Relaxed structures: amorphous SiO2/HfO2 with an oxide layer of 75% Mg and 25% Sm

Each slab has the added oxide between SiO2 below and HfO2 above. Learned potentials melted, quenched and relaxed it. DFT then relaxed only its middle, for up to 12 steps.

A slab (Hf24Mg6O105Si24Sm2), relaxed in r2SCAN:
161
Lattice="10.5 0 0 0 10.5 0 0 0 28" pbc="T T F"
O 6.974 1.133 5.015
O 1.548 0.157 5.239
O 4.211 0.313 5.196
O 9.504 0.503 5.205
O 8.792 3.213 5.205
Si 8.408 1.641 5.604
O 10.424 8.464 5.733
Si 5.689 0.572 5.866
Si 2.854 0.858 5.912
O 9.564 5.928 5.853
Si 0.152 10.073 5.899
O 3.076 2.492 5.987
O 7.142 5.053 6.132
Si 8.686 4.574 6.15
O 6.045 9.573 6.36
Si 9.586 7.378 6.63
O 4.683 4.481 6.749
O 8.088 7.968 6.73
O 5.433 1.809 6.903
Si 4.251 2.934 7.048
O 8.391 1.663 7.239
Si 5.97 5.375 7.196
O 5.741 6.997 7.275
Si 6.633 8.383 7.273
O 2.651 0.529 7.522
O 0.215 10.229 7.534
O 0.504 2.255 7.577
O 9.149 4.119 7.644
Si 9.465 2.589 8.041
Si 1.196 0.878 8.156
O 10.138 7.206 8.164
O 3.826 2.789 8.588
O 6.43 4.784 8.632
O 6.766 9.087 8.715
O 3.538 5.644 9.216
O 4.084 8.287 9.241
Si 5.375 9.199 9.62
O 5.154 0.287 9.739
O 9.517 2.317 9.662
O 6.71 2.352 9.713
Si 3.707 4.068 9.708
Si 0.007 7.356 9.727
O 1.165 0.89 9.768
O 1.626 7.377 9.927
Si 6.513 3.915 9.981
Si 3.238 7.07 9.983
O 7.772 0.108 10.331
O 9.783 8.719 10.269
Si 6.41 0.995 10.518
O 2.426 3.837 10.627
O 9.845 6.128 10.588
Si 0.037 1.59 10.723
O 5.046 4.07 10.654
O 7.808 4.338 10.838
O 5.797 8.794 11.114
Si 8.895 9.769 11.106
O 7.363 6.787 11.257
Si 8.523 5.665 11.403
O 3.794 7.014 11.519
O 9.858 0.438 11.672
O 0.632 2.565 11.861
O 3.16 1.659 11.996
Si 2.262 2.928 11.971
O 6.12 1.104 12.109
Si 6.843 8.062 12.06
O 8.147 9.005 12.368
Si 4.143 7.845 12.907
O 8.803 5.451 12.97
O 3.586 9.331 12.971
Mg 4.282 0.656 13.09
O 2.301 3.782 13.335
O 5.876 7.815 13.351
Sm 7.219 1.63 13.986
O 9.035 3.074 14.079
O 6.716 3.983 14.107
O 3.48 7.043 14.12
Si 8.244 4.508 14.191
Mg 2.82 5.281 14.396
Sm 0.643 2.938 14.726
O 5.029 1.623 14.821
Mg 2.844 8.744 15.096
Mg 10.138 9.702 15.114
O 8.121 10.358 15.092
O 0.877 0.763 15.191
O 1.119 5.118 15.395
O 0.935 8.181 15.357
Mg 6.479 8.956 15.357
O 4.659 9.556 15.363
Mg 5.419 3.535 15.484
O 8.598 5.318 15.528
O 3.989 4.787 15.845
Hf 4.539 0.528 16.64
Hf 0.998 6.625 16.602
O 6.636 2.24 16.784
O 6.358 7.46 16.817
O 2.699 9.966 16.825
O 2.845 2.057 16.929
O 9.929 2.24 16.942
O 2.956 7.26 16.948
O 6.446 10.173 17.037
O 6.317 4.837 17.072
O 9.626 7.271 17.074
O 9.882 10.087 17.055
Hf 1.161 0.742 17.242
Hf 4.647 6.055 17.221
Hf 8.16 0.738 17.301
Hf 7.955 6.09 17.259
O 1.171 4.504 18.105
Hf 2.875 3.319 18.503
Hf 6.386 3.319 18.488
Hf 10.036 3.426 18.545
O 8.392 4.573 18.485
Hf 2.846 8.677 18.512
O 4.362 4.651 18.613
Hf 9.88 8.67 18.575
Hf 6.304 8.764 18.565
O 4.537 9.835 18.551
O 1.084 7.313 18.846
O 1.135 9.831 18.797
O 8.124 9.829 18.801
O 4.713 2.127 18.905
O 1.139 2.035 18.994
O 8.088 2.041 18.957
O 4.673 7.324 18.965
O 7.978 7.293 18.994
O 2.863 3.191 20.629
O 6.374 3.189 20.632
O 9.87 3.191 20.632
O 2.866 8.439 20.624
O 6.375 8.439 20.626
O 9.869 8.44 20.625
O 2.865 0.662 20.824
O 6.371 0.661 20.821
O 9.867 0.663 20.827
O 2.869 5.911 20.825
O 6.367 5.91 20.821
O 9.866 5.91 20.825
Hf 1.116 1.778 21.116
Hf 4.618 1.776 21.108
Hf 8.119 1.78 21.113
Hf 1.116 7.025 21.106
Hf 4.619 7.026 21.109
Hf 8.118 7.027 21.107
Hf 2.866 4.439 22.216
Hf 6.367 4.442 22.215
Hf 9.867 4.44 22.218
Hf 2.866 9.687 22.211
Hf 6.369 9.691 22.211
Hf 9.867 9.687 22.212
O 1.116 0.333 22.642
O 4.618 0.335 22.634
O 8.117 0.337 22.641
O 1.119 3.144 22.592
O 4.614 3.144 22.58
O 8.122 3.145 22.59
O 1.116 5.587 22.639
O 4.619 5.587 22.642
O 8.113 5.588 22.639
O 1.12 8.39 22.581
O 4.619 8.394 22.58
O 8.12 8.394 22.582

A slab (Hf24Mg6O105Si24Sm2), relaxed in r2SCAN:
161
Lattice="10.5 0 0 0 10.5 0 0 0 28" pbc="T T F"
O 3.003 5.303 5.1
O 2.218 7.992 5.133
O 0.328 6.162 5.333
O 0.389 10.054 5.37
Si 1.937 6.441 5.638
O 3.007 0.001 5.662
O 3.948 2.685 5.653
O 8.006 0.011 5.791
Si 4.059 4.326 5.946
O 5.602 4.932 5.88
O 9.13 8.247 5.859
Si 1.809 9.397 5.895
O 8.254 5.712 6.097
Si 9.542 6.713 6.211
Si 9.46 9.825 6.154
Si 3.913 1.186 6.372
O 5.473 0.71 6.528
Si 6.841 5.403 6.877
Si 6.946 0.243 7.034
O 2.064 6.485 7.263
O 3.537 4.511 7.426
O 1.465 8.93 7.458
O 9.767 10.467 7.644
O 6.519 6.773 7.7
O 10.076 6.903 7.737
O 3.166 1.264 7.818
O 7.048 4.171 7.932
O 6.835 9.361 7.904
O 7.665 1.368 7.985
Si 1.074 7.456 8.098
Si 9.141 1.09 8.66
Si 6.793 7.977 8.759
O 10.055 2.446 8.896
O 1.566 4.093 9.002
Si 3.144 4.447 8.963
Si 3.368 1.676 9.347
O 8.242 7.737 9.444
O 4.004 3.159 9.547
Si 7.607 4.219 9.49
O 8.98 5.163 9.463
O 0.617 7.157 9.671
O 4.615 0.721 9.82
O 5.635 8.424 9.825
Si 0.71 3.006 9.855
O 3.464 5.737 9.864
Si 9.446 6.686 9.883
O 1.921 1.766 10.113
O 9.484 0.39 10.18
O 7.633 2.773 10.157
O 6.473 5.055 10.333
Si 4.962 9.732 10.539
O 3.464 9.214 10.812
Mg 6.114 1.91 10.96
O 0.844 9.22 11.16
O 0.306 3.471 11.312
Si 3.373 5.773 11.509
O 9.315 6.727 11.509
Si 10.246 10.376 11.547
O 5.957 10.39 11.618
Si 2.253 8.657 11.712
Si 6.086 4.812 11.904
O 2.443 7.07 11.924
O 2.601 4.519 12.096
O 4.874 5.903 12.097
Mg 1.849 2.7 12.274
O 5.569 3.303 12.277
O 0.793 0.848 12.545
O 9.18 9.999 12.65
O 7.431 5.168 12.74
Si 8.502 6.397 12.895
O 3.204 1.442 12.996
Mg 0.817 5.02 13.001
O 2.471 9.292 13.197
Si 2.144 0.354 13.505
O 7.604 7.591 13.527
Sm 7.172 9.866 13.491
Mg 4.51 2.598 13.904
O 9.73 5.97 13.853
O 1.111 3.314 14.079
O 7.99 1.456 14.463
O 1.822 5.87 14.649
O 5.484 0.955 14.703
Sm 10.191 1.654 14.821
O 4.8 6.044 14.889
O 4.808 8.671 14.881
O 1.655 0.459 15.02
Mg 6.37 7.269 15.056
Si 6.694 1.849 15.329
Mg 0.191 6.803 15.313
Hf 3.255 7.301 15.323
O 6.31 3.401 15.369
O 3.65 3.503 15.455
O 7.203 9.347 15.682
Hf 1.849 4.161 15.83
O 1.419 8.263 15.771
O 10.432 3.206 16.371
Hf 5.117 4.715 16.418
Hf 5.16 9.852 16.476
O 10.141 0.042 16.666
O 6.627 6.164 16.741
O 6.818 1.171 16.836
O 3.498 0.56 16.887
O 3.199 5.801 16.883
O 10.482 5.756 17.022
Hf 1.646 9.97 17.028
O 3.68 8.425 17.119
Hf 8.298 10.043 17.313
O 1.919 3.37 17.869
O 8.796 8.232 17.906
O 5.125 3.357 18.012
O 6.266 8.96 17.959
Hf 10.256 3.987 18.134
O 8.437 3.306 18.339
O 1.421 8.415 18.421
Hf 3.325 1.91 18.455
Hf 3.131 7.037 18.526
Hf 6.915 7.127 18.451
Hf 6.776 2.232 18.64
Hf 10.355 7.151 18.556
O 1.792 0.631 18.822
O 5.027 6.308 18.948
O 8.188 0.614 18.97
O 5.076 0.932 19.045
O 8.64 5.968 19.034
O 1.486 5.883 19.062
O 3.289 1.969 20.645
O 6.786 1.969 20.641
O 10.287 1.971 20.642
O 3.289 7.216 20.628
O 6.792 7.22 20.627
O 10.296 7.217 20.625
O 3.292 4.687 20.828
O 6.79 4.69 20.82
O 10.291 4.689 20.826
O 3.29 9.941 20.832
O 6.789 9.943 20.836
O 10.292 9.943 20.83
Hf 1.54 0.557 21.124
Hf 5.04 0.558 21.128
Hf 8.541 0.558 21.125
Hf 1.542 5.804 21.108
Hf 5.041 5.806 21.107
Hf 8.541 5.807 21.106
Hf 3.291 3.222 22.226
Hf 6.79 3.225 22.221
Hf 10.289 3.223 22.224
Hf 3.29 8.465 22.216
Hf 6.791 8.467 22.217
Hf 10.292 8.466 22.213
O 1.536 1.924 22.598
O 5.042 1.927 22.602
O 8.538 1.929 22.597
O 1.541 4.367 22.642
O 5.042 4.371 22.642
O 8.537 4.373 22.64
O 1.54 7.168 22.584
O 5.044 7.173 22.579
O 8.543 7.174 22.579
O 1.54 9.61 22.645
O 8.543 9.615 22.646
O 5.037 9.614 22.651

A slab (Hf24Mg6O105Si24Sm2), relaxed in r2SCAN:
161
Lattice="10.5 0 0 0 10.5 0 0 0 28" pbc="T T F"
O 0.218 3.483 5.146
O 7.656 1.917 5.22
O 2.867 2.865 5.184
O 5.545 3.432 5.151
O 0.972 0.906 5.282
O 0.403 8.743 5.34
O 8.999 10.304 5.339
O 10.279 6.094 5.457
O 8.203 4.44 5.555
Si 1.363 2.436 5.673
Si 7.058 3.302 5.768
Si 9.795 4.607 5.906
O 2.228 7.192 5.869
Si 0.024 10.211 5.861
Si 4.264 2.882 6.03
Si 7.805 0.562 6.084
Si 0.621 7.326 6.08
O 6.435 10.212 6.08
O 4.045 9.175 6.33
O 4.459 1.349 6.559
Si 3.308 7.849 6.878
Si 5.028 10.358 6.862
O 4.31 6.599 7.168
O 1.403 2.57 7.294
O 6.815 3.069 7.338
O 4.238 3.925 7.288
O 10.083 4.404 7.518
O 0.079 10.281 7.498
O 8.265 0.832 7.629
O 2.075 5.135 7.699
O 0.199 7.421 7.664
Si 3.682 5.298 7.921
Si 1.043 3.939 8.094
O 2.537 8.238 8.267
O 5.268 10.115 8.442
Si 9.358 0.05 8.551
Si 7.051 3.347 8.947
Si 1.102 7.896 8.923
O 8.675 9.165 8.999
O 6.751 4.913 9.329
O 8.598 3.225 9.442
O 3.935 5.586 9.484
O 0.742 3.448 9.61
O 9.878 1.027 9.709
O 6.166 2.339 9.84
O 0.706 9.21 9.799
O 1.085 6.703 10.03
Si 5.226 9.608 9.993
Si 9.917 2.594 10.06
O 4.349 8.243 10.194
O 8.047 6.995 10.423
Si 8.143 8.613 10.424
O 6.679 9.219 10.597
Si 7.067 5.728 10.712
Si 4.223 6.682 10.655
O 4.762 0.375 10.886
Si 5.718 1.667 11.293
O 5.635 6.241 11.321
Si 0.332 9.425 11.374
O 9.218 9.156 11.527
Si 1.415 6.756 11.641
O 9.992 2.693 11.694
O 3.026 6.517 11.729
O 0.851 0.373 11.853
O 7.646 4.794 11.892
O 4.851 2.74 12.139
O 6.958 1.249 12.218
O 1.112 8.271 12.189
Mg 9.469 4.481 12.54
O 0.461 5.768 12.462
Si 0.291 1.611 12.741
Mg 6.054 4.141 13.049
O 1.475 2.49 13.409
Mg 3.384 3.031 13.367
O 9.763 1.095 13.805
O 4.29 4.696 13.812
Sm 7.672 1.011 14.303
O 10.07 4.136 14.377
O 7.172 3.463 14.502
Mg 0.277 6.157 14.458
O 2.191 6.894 14.465
O 2.236 9.7 14.777
O 8.839 6.276 14.905
O 5.696 7.003 14.964
O 7.299 9.277 14.985
Hf 4.027 5.917 15.232
O 3.048 2.523 15.328
Si 2.072 8.224 15.381
Mg 5.353 8.996 15.415
Hf 0.954 3.218 15.516
Hf 8.429 4.301 15.782
Hf 7.58 7.479 15.843
O 4.917 0.351 15.896
Hf 2.962 0.655 15.971
O 8.85 2.185 16.11
O 2.116 4.782 16.227
O 0.686 8.025 16.215
O 3.536 8.046 16.211
O 0.951 1.485 16.628
O 4.771 4.846 16.771
O 10.242 4.386 16.898
O 7.376 5.62 17.004
O 5.956 8.293 17.231
Mg 3.455 3.492 17.262
O 8.648 8.226 17.57
O 3.337 1.439 17.788
Hf 8.801 1.774 17.998
O 2.194 9.639 18.018
Sm 5.552 1.342 18.098
O 7.307 3.093 18.076
O 7.524 0.211 18.243
Hf 3.772 8.205 18.244
Hf 0.397 8.398 18.201
Hf 6.031 4.87 18.334
Hf 1.04 5.127 18.272
O 2.153 6.942 18.337
Hf 1.467 1.413 18.583
O 2.023 3.409 18.575
Hf 7.108 8.857 18.657
O 10.258 10.333 18.842
O 4.827 3.318 18.903
O 10.209 6.593 18.946
O 10.175 2.774 18.972
O 4.965 6.615 18.961
O 4.939 9.83 18.975
O 0.947 1.378 20.556
O 6.196 1.377 20.554
O 0.949 4.879 20.557
O 6.199 4.88 20.556
O 0.948 8.378 20.555
O 6.198 8.378 20.556
O 8.92 1.376 20.749
O 3.669 1.376 20.75
O 3.669 4.875 20.751
O 8.92 4.875 20.751
O 3.67 8.374 20.751
O 8.92 8.375 20.751
Hf 4.783 3.125 21.039
Hf 10.035 3.125 21.039
Hf 4.785 6.625 21.04
Hf 10.034 6.626 21.039
Hf 4.783 10.125 21.038
Hf 10.034 10.125 21.038
Hf 2.198 1.374 22.139
Hf 7.447 1.374 22.139
Hf 2.198 4.873 22.142
Hf 7.448 4.873 22.141
Hf 2.198 8.372 22.141
Hf 7.448 8.373 22.139
O 0.901 3.127 22.513
O 6.152 3.128 22.511
O 0.901 6.629 22.515
O 6.151 6.628 22.515
O 0.902 10.127 22.512
O 6.151 10.129 22.512
O 3.344 3.124 22.565
O 8.594 3.123 22.564
O 3.343 6.621 22.564
O 8.592 6.623 22.563
O 3.343 10.123 22.561
O 8.593 10.123 22.562

A slab (Hf24Mg6O105Si24Sm2), relaxed in r2SCAN:
161
Lattice="10.5 0 0 0 10.5 0 0 0 28" pbc="T T F"
O 1.528 5.65 5.024
O 10.086 7.745 5.123
O 2.357 2.89 5.225
O 7.409 8.107 5.211
O 4.692 8.739 5.164
O 2.846 0.21 5.272
O 0.362 1.265 5.299
O 3.949 4.829 5.648
O 2.122 8.178 5.643
Si 0.961 7.053 5.705
O 8.904 10.155 5.692
Si 1.901 1.433 5.787
Si 2.369 4.428 5.778
Si 8.849 8.543 5.844
O 8.444 2.309 5.924
O 6.804 4.389 5.937
Si 3.306 9.261 5.871
Si 5.981 8.136 5.975
Si 9.491 1.085 6.144
Si 5.364 5.053 6.418
O 5.612 6.641 6.458
Si 8.04 3.655 6.747
O 9.398 4.539 6.999
O 1.598 4.3 7.234
O 0.579 6.617 7.222
O 6.166 9.104 7.282
O 1.927 1.31 7.419
O 8.875 8.168 7.418
O 3.611 9.394 7.47
O 5.051 1.794 7.648
O 9.86 1.13 7.731
Si 0.256 5.11 7.737
O 5.057 4.369 7.849
O 7.438 3.297 8.225
Si 5.711 3.004 8.398
Si 4.966 9.235 8.361
Si 0.757 1.27 8.536
Mg 3.613 0.944 8.688
Si 8.796 8.09 8.975
O 0.562 2.757 9.144
O 5.014 7.736 9.064
O 0.306 5.172 9.377
O 8.094 6.693 9.442
O 4.884 10.31 9.493
O 7.989 9.355 9.598
O 1.4 0.449 9.747
O 10.274 8.089 9.664
O 5.128 3.056 9.957
Si 0.918 3.9 10.219
O 4.551 5.58 10.424
O 8.992 1.294 10.477
O 2.523 3.888 10.493
Si 4.952 7.139 10.541
Mg 8.477 3.15 10.824
Si 4.137 4.074 10.792
Si 8.349 10.366 10.802
Si 7.831 6.465 11.03
Si 10.287 8.194 11.278
O 6.4 7.161 11.356
O 3.839 7.917 11.39
O 0.004 3.559 11.53
O 7.815 4.948 11.553
O 9.634 9.645 11.623
O 9.191 7.067 11.821
Sm 0.527 1.088 11.929
O 1.243 8.2 11.899
O 7.148 10.467 11.87
O 7.201 2.587 12.211
O 4.444 3.808 12.344
Si 2.736 7.966 12.548
Mg 6.324 4.165 12.796
Si 7.355 1.183 12.941
O 2.47 1.52 12.915
O 2.596 6.485 13.188
O 8.887 1.113 13.514
O 3.127 9.118 13.579
Mg 3.234 3.167 13.751
Sm 9.394 5.165 13.805
O 0.628 0 14.067
O 6.252 1.026 14.142
Hf 2.501 0.242 14.547
O 7.19 4.702 14.481
O 1.701 4.511 14.601
Si 2.735 5.794 14.65
O 4.214 5.073 14.719
O 9.405 6.978 14.838
Hf 9.585 0.318 15.337
O 2.756 2.137 15.422
O 9.781 3.639 15.494
O 7.709 9.761 15.472
Si 6.726 0.574 15.64
O 6.409 7.473 15.688
Hf 5.853 5.632 15.789
O 2.514 6.837 15.817
O 7.938 1.585 16.118
Hf 1.135 3.06 16.122
Hf 8.317 7.84 16.227
O 2.556 9.782 16.409
O 10.054 9.284 16.55
O 5.48 0.632 16.612
O 0.405 1.211 16.582
Hf 8.069 3.601 16.703
O 6.032 3.99 17.032
O 8.081 5.689 16.96
Hf 3.415 8.08 17.202
O 4.597 6.211 17.431
Hf 0.923 9.983 17.901
O 1.412 3.413 17.99
O 8.476 7.931 18.224
O 1.797 8.115 18.347
O 4.602 9.149 18.308
O 8.647 3.079 18.381
Hf 4.929 0.559 18.538
O 4.266 2.731 18.707
Hf 4.954 4.682 18.684
Hf 8.435 6.177 18.956
O 2.756 0.678 19.07
Mg 8.5 1.294 19.151
Mg 1.481 6.341 19.171
O 10.22 0.182 19.305
O 6.687 0.459 19.379
Hf 2.413 2.689 19.444
O 10.238 5.572 19.419
O 3.042 4.995 19.462
O 6.658 5.311 19.474
O 1.425 1.495 21.088
O 4.926 1.494 21.09
O 8.428 1.496 21.09
O 1.428 6.743 21.088
O 4.926 6.744 21.085
O 8.426 6.746 21.088
O 1.43 4.217 21.284
O 4.928 4.217 21.285
O 8.428 4.219 21.283
O 1.432 9.468 21.286
O 4.929 9.467 21.286
O 8.428 9.469 21.285
Hf 3.181 0.082 21.575
Hf 6.679 0.083 21.575
Hf 10.18 0.082 21.573
Hf 3.179 5.332 21.572
Hf 6.678 5.332 21.571
Hf 10.179 5.332 21.57
Hf 1.429 2.745 22.673
Hf 4.929 2.747 22.675
Hf 8.429 2.747 22.673
Hf 1.43 7.995 22.672
Hf 4.928 7.994 22.672
Hf 8.428 7.996 22.672
O 10.179 1.45 23.045
O 3.177 1.454 23.045
O 6.678 1.454 23.045
O 3.181 6.703 23.042
O 6.677 6.703 23.042
O 10.177 6.7 23.042
O 3.179 3.895 23.102
O 6.679 3.894 23.099
O 10.179 3.892 23.096
O 3.179 9.144 23.104
O 6.678 9.143 23.101
O 10.179 9.14 23.096

A slab (Hf24Mg6O105Si24Sm2), relaxed in r2SCAN:
161
Lattice="10.5 0 0 0 10.5 0 0 0 29" pbc="T T F"
O 2.196 9.582 5.488
O 3.457 1.497 5.628
O 4.907 9.695 5.647
O 2.229 6.995 5.773
O 3.56 4.339 5.871
O 10.252 8.343 6.004
Si 3.481 10.419 6.059
Si 1.383 8.343 6.207
O 7.583 8.795 6.258
Si 2.72 5.62 6.537
Si 3.714 2.834 6.557
Si 6.082 9.27 6.723
O 9.355 0.16 6.843
O 10.402 2.577 6.768
O 1.267 4.969 6.858
Si 9.071 9.065 6.915
O 5.261 2.635 7.078
O 6.335 0.138 7.539
Si 0.986 3.529 7.532
Si 9.438 1.567 7.624
O 5.471 8.047 7.587
O 2.467 2.821 7.654
O 3.37 10.364 7.699
O 7.912 2.169 7.777
O 3.667 6.087 7.784
O 1.453 8.596 7.813
Si 6.341 1.71 7.894
O 9.073 8.654 8.503
Si 4.519 7.212 8.596
Si 2.511 9.425 8.717
O 0.241 3.894 8.905
O 10.253 1.353 9.018
O 9.43 6.233 9.244
O 3.45 8.221 9.307
O 5.807 1.697 9.416
O 5.31 6.602 9.85
Si 9.047 7.678 9.752
O 1.813 10.341 9.823
Si 9.891 4.808 9.918
O 8.455 3.979 10.021
Si 0.828 1.084 10.212
O 7.603 7.643 10.509
O 1.752 2.372 10.609
O 10.175 8.105 10.833
Si 5.625 1.409 11.005
Si 6.355 6.792 11.062
Si 7.508 3.843 11.307
O 0.159 5.091 11.309
O 10.495 0.59 11.497
O 4.114 1.81 11.473
O 6.615 5.225 11.474
O 6.546 2.628 11.593
O 5.845 10.465 11.602
Si 2.897 2.801 11.733
O 3.389 4.381 11.892
Si 10.001 7.971 12.42
O 8.59 3.889 12.513
O 5.779 7.374 12.509
Si 9.642 0.323 12.839
O 8.931 6.784 12.847
O 9.182 9.248 12.919
Mg 5.179 9.418 13.04
O 8.411 1.251 13.126
Sm 1.545 5.05 13.072
Mg 4.633 5.599 13.132
O 0.941 7.721 13.117
O 2.163 2.603 13.174
Si 8.77 5.231 13.335
O 3.128 9.478 13.651
O 3.101 6.725 13.81
O 0.164 0.448 14.123
Mg 2.071 0.919 14.139
O 7.325 5.389 14.053
Si 2.293 8.133 14.077
O 10.044 4.938 14.269
Mg 7.154 7.494 14.253
O 6.521 9.427 14.736
Mg 8.866 1.771 14.852
O 4.582 4.589 15.142
O 1.8 4.579 15.563
O 1.636 8.378 15.563
O 8.567 8.208 15.693
Hf 6.695 4.889 15.889
O 6.109 6.725 15.879
Si 7.63 9.563 15.909
Mg 0.298 10.076 15.927
O 8.696 0.282 16.11
O 1.678 1.219 16.065
O 8.588 3.201 16.122
Si 3.304 4.848 16.146
Hf 10.194 4.755 16.282
O 8.441 5.697 16.579
O 3.304 6.29 16.905
O 0.147 6.434 17.304
O 3.435 3.755 17.457
O 7.063 9.172 17.456
O 6.227 3.977 17.618
Hf 8.87 7.455 17.585
O 0.006 8.928 17.636
Hf 1.738 2.28 17.705
O 0.079 3.481 17.704
Hf 1.796 7.691 17.674
O 3.471 8.877 17.747
Sm 5.25 7.478 17.785
O 6.891 1.397 17.883
Hf 8.857 2.256 18.122
O 3.373 1.175 18.248
O 0.217 1.108 18.339
Hf 5.133 2.265 18.319
O 7.401 6.593 18.678
O 2.033 6.463 19.238
O 4.949 5.887 19.323
Hf 6.975 10.221 19.312
Hf 3.159 4.915 19.416
Hf 6.746 4.902 19.409
Hf 3.634 10.009 19.375
Hf 10.303 9.969 19.394
O 8.338 3.525 19.532
O 8.66 0.758 19.583
O 8.718 8.683 19.639
O 5.294 0.78 19.702
O 2.005 3.285 19.722
O 5.29 8.798 19.746
O 1.71 9.151 19.688
O 5.15 3.443 19.87
O 3.445 9.903 21.447
O 6.947 9.903 21.449
O 10.448 9.904 21.448
O 3.447 4.654 21.467
O 6.95 4.656 21.466
O 10.448 4.656 21.465
O 6.949 7.377 21.649
O 10.448 7.377 21.648
O 3.452 2.13 21.656
O 6.951 2.132 21.657
O 10.45 2.133 21.656
O 3.449 7.378 21.65
Hf 1.699 8.495 21.932
Hf 5.2 8.494 21.932
Hf 8.7 8.493 21.932
Hf 1.701 3.246 21.952
Hf 5.2 3.246 21.953
Hf 8.7 3.248 21.952
Hf 3.45 0.656 23.035
Hf 6.951 0.658 23.036
Hf 10.45 0.658 23.035
Hf 3.449 5.915 23.046
Hf 6.949 5.914 23.046
Hf 10.449 5.914 23.045
O 1.697 4.622 23.421
O 5.199 4.622 23.42
O 8.698 4.622 23.421
O 1.7 9.869 23.4
O 5.198 9.869 23.399
O 8.702 9.867 23.4
O 1.701 1.808 23.471
O 5.202 1.807 23.474
O 8.7 1.806 23.474
O 1.698 7.064 23.465
O 5.199 7.064 23.467
O 8.699 7.063 23.467

A slab (Hf24Mg6O105Si24Sm2), relaxed in r2SCAN:
161
Lattice="10.5 0 0 0 10.5 0 0 0 29" pbc="T T F"
O 2.8 1.732 5.494
O 3.78 4.45 5.588
O 2.109 9.531 5.727
O 5.702 6.305 5.842
O 2.849 6.98 5.919
Si 4.111 5.93 6.238
Si 3.501 2.99 6.277
O 8.087 7.658 6.313
Si 2.239 0.499 6.425
O 0.204 7.961 6.625
Si 1.842 8.138 6.568
O 8.111 5.045 6.715
Si 7.133 6.383 6.715
O 4.866 2.257 6.767
O 9.102 10.183 6.83
O 0.777 1.049 6.852
O 8.94 2.442 7.14
Si 9.228 8.556 7.082
Si 9.775 1.052 7.439
O 2.535 3.349 7.541
O 3.264 0.193 7.706
Si 8.142 3.76 7.74
O 4.159 5.885 7.862
O 6.579 3.515 8.018
O 2.259 8.384 8.137
Si 5.511 2.351 8.241
O 6.653 6.576 8.257
O 4.837 8.443 8.271
Si 3.508 9.333 8.6
Si 5.133 6.892 8.705
O 8.918 8.432 8.673
O 6.283 1.079 8.887
O 9.939 0.973 9.059
Si 2.794 3.078 9.11
O 4.367 2.756 9.31
O 8.663 4.085 9.251
O 1.901 1.869 9.775
O 2.635 4.369 10.073
O 3.709 9.878 10.072
O 5.045 6.574 10.276
Si 8.594 8.552 10.277
Si 9.224 1.033 10.491
O 8.239 10.189 10.623
Mg 6.435 0.818 10.691
Si 8.146 3.878 10.738
O 7.386 7.582 10.768
O 8.028 2.181 10.856
O 6.924 4.873 11.122
Si 6.328 6.406 11.251
O 9.798 8.312 11.309
Si 1.577 1.578 11.357
O 10.446 1.239 11.533
Si 3.846 10.178 11.65
O 9.333 4.151 11.737
Si 2.497 4.42 11.71
O 1.182 5.386 11.808
O 2.415 0.356 12.004
O 5.12 0.617 12.068
O 1.963 2.912 12.145
O 4.197 8.743 12.263
Si 10.376 4.997 12.61
O 3.633 4.861 12.716
O 5.837 6.703 12.772
Si 10.33 7.923 12.818
O 1.382 7.949 12.857
O 9.707 6.39 13.141
Si 5.105 8.058 13.412
O 0.151 3.997 13.849
O 6.309 9.018 13.898
Mg 5.952 0.514 14.004
O 9.739 8.808 14.112
Mg 9.603 2.172 14.187
O 7.604 1.571 14.37
Mg 2.054 7.485 14.532
O 3.99 7.696 14.532
O 0.234 0.756 14.637
Sm 4.482 5.132 14.836
O 6.015 3.603 14.978
Si 0.157 9.796 15.24
Si 7.297 2.787 15.473
O 8.783 3.491 15.505
O 4.972 0.257 15.64
Hf 10.271 4.997 15.594
Sm 7.735 8.309 15.625
O 1.635 9.147 15.554
O 1.657 5.905 15.654
O 5.92 6.567 15.805
O 9.02 6.401 15.934
Mg 3.67 9.216 15.924
O 9.678 9.665 16.563
O 7.042 2.17 16.989
O 3.903 4.961 17.323
O 3.616 2.215 17.417
O 3.664 7.53 17.369
O 7.08 10.062 17.417
Hf 5.401 0.85 17.545
O 0.064 4.602 17.515
O 0.251 1.727 17.604
Mg 8.899 0.77 17.713
O 7.243 4.937 17.717
O 7.389 7.478 17.684
O 3.592 10.146 17.666
Hf 5.585 6.247 17.752
Hf 2.071 6.264 17.794
O 0.234 7.207 17.756
Hf 2.057 1.088 18.004
Hf 8.938 6.185 18.092
Hf 3.772 3.62 18.961
O 8.786 2.315 19.098
O 5.48 2.367 19.077
Hf 0.051 3.275 19.08
Hf 7.153 3.469 19.058
Hf 0.143 8.691 19.148
Hf 3.743 8.741 19.107
Hf 7.221 8.918 19.104
O 5.465 7.668 19.234
O 2.028 7.669 19.346
O 1.992 2.453 19.408
O 2.082 4.97 19.365
O 9.035 10.104 19.416
O 5.397 4.909 19.512
O 1.745 10.187 19.455
O 5.465 10.197 19.47
O 9.037 4.805 19.584
O 8.966 7.594 19.552
O 0.206 3.761 21.178
O 3.706 3.76 21.174
O 7.206 3.759 21.176
O 0.205 9.011 21.174
O 3.707 9.009 21.175
O 7.206 9.01 21.176
O 0.206 1.038 21.372
O 3.707 1.036 21.371
O 7.207 1.037 21.372
O 0.208 6.289 21.369
O 3.707 6.287 21.372
O 7.208 6.286 21.372
Hf 1.956 5.175 21.66
Hf 5.456 5.175 21.66
Hf 8.957 5.174 21.66
Hf 1.955 10.425 21.657
Hf 5.457 10.424 21.659
Hf 8.955 10.426 21.659
Hf 0.207 2.51 22.76
Hf 3.707 2.51 22.758
Hf 7.206 2.512 22.76
Hf 0.207 7.76 22.758
Hf 3.707 7.761 22.759
Hf 7.208 7.759 22.759
O 1.959 3.805 23.132
O 5.452 3.805 23.133
O 8.953 3.806 23.134
O 1.955 9.055 23.13
O 5.456 9.055 23.133
O 8.955 9.055 23.132
O 1.956 1.364 23.183
O 5.456 1.364 23.184
O 8.957 1.366 23.184
O 1.955 6.614 23.184
O 5.457 6.614 23.184
O 8.959 6.614 23.184
